Relaxed surfaces of ThKSb2Y2Te2 (P63/mmc)

Miller indices refer to the conventional cell with roughly a = 4.4 Å, c = 31.1 Å. A slab's termination, or an adsorbate's site, needn't be the most stable one. Unless it was free, the lattice is the bulk crystal's, which may come from another functional.

A (0001) slab (4 K, 8 Sb, 8 Te, 4 Th and 8 Y atoms), relaxed in r2SCAN+rVV10:
32
Lattice="4.4263 0 0 0 7.6665 0 0 0 46.5852" pbc="T T F"
K 2.213 1.275 8.203
Te 2.213 3.884 10.152
Te 0 7.615 10.185
Y 0 2.581 11.86
Y 2.213 6.365 11.917
Sb 2.213 1.284 13.652
Sb 0 5.105 13.673
Th 0 0.005 15.544
Th 2.213 3.83 15.554
Sb 0 2.553 17.441
Sb 2.213 6.392 17.434
Y 2.213 1.277 19.211
Y 0 5.112 19.208
Te 2.213 3.835 20.925
Te 0 7.665 20.929
K 0 2.556 23.292
K 2.213 6.389 23.293
Te 0 0.002 25.66
Te 2.213 3.832 25.657
Y 2.213 1.278 27.377
Y 0 5.11 27.374
Sb 2.213 6.386 29.144
Sb 0 2.559 29.151
Th 2.213 3.838 31.041
Th 0 7.663 31.031
Sb 2.213 1.272 32.912
Sb 0 5.117 32.933
Y 0 2.531 34.668
Y 2.213 6.415 34.725
Te 0 0.05 36.433
Te 2.213 3.781 36.4
K 0 5.108 38.382

A (0001) slab with K beyond the crystal's formula (3 K, 4 Sb, 4 Te, 2 Th and 4 Y atoms), relaxed in r2SCAN+rVV10:
17
Lattice="4.4263 0 0 -2.2131 3.8332 0 0 0 46.5852" pbc="T T F"
K 0 2.555 7.972
Te 0 0 10.166
Y 2.213 1.278 11.941
Sb 0 2.555 13.66
Th 0 0 15.537
Sb 2.213 1.278 17.435
Y 0 2.555 19.206
Te 0 0 20.924
K 2.213 1.278 23.293
Te 0 0 25.662
Y 0 2.555 27.38
Sb 2.213 1.278 29.151
Th 0 0 31.048
Sb 0 2.555 32.925
Y 2.213 1.278 34.644
Te 0 0 36.419
K 0 2.555 38.613

A (0001) slab with Sb2Te2ThY2 beyond the crystal's formula (2 K, 6 Sb, 6 Te, 3 Th and 6 Y atoms), relaxed in r2SCAN+rVV10:
23
Lattice="4.4263 0 0 -2.2131 3.8332 0 0 0 57.3375" pbc="T T F"
Te 0 0 7.81
Y 2.213 1.278 9.346
Sb 0 2.555 11.309
Th 0 0 13.153
Sb 2.213 1.278 15.057
Y 0 2.555 16.848
Te 0 0 18.559
K 2.213 1.278 20.928
Te 0 0 23.291
Y 0 2.555 25.009
Sb 2.213 1.278 26.781
Th 0 0 28.669
Sb 0 2.555 30.556
Y 2.213 1.278 32.329
Te 0 0 34.047
K 0 2.555 36.41
Te 0 0 38.779
Y 2.213 1.278 40.49
Sb 0 2.555 42.281
Th 0 0 44.185
Sb 2.213 1.278 46.028
Y 0 2.555 47.991
Te 0 0 49.528
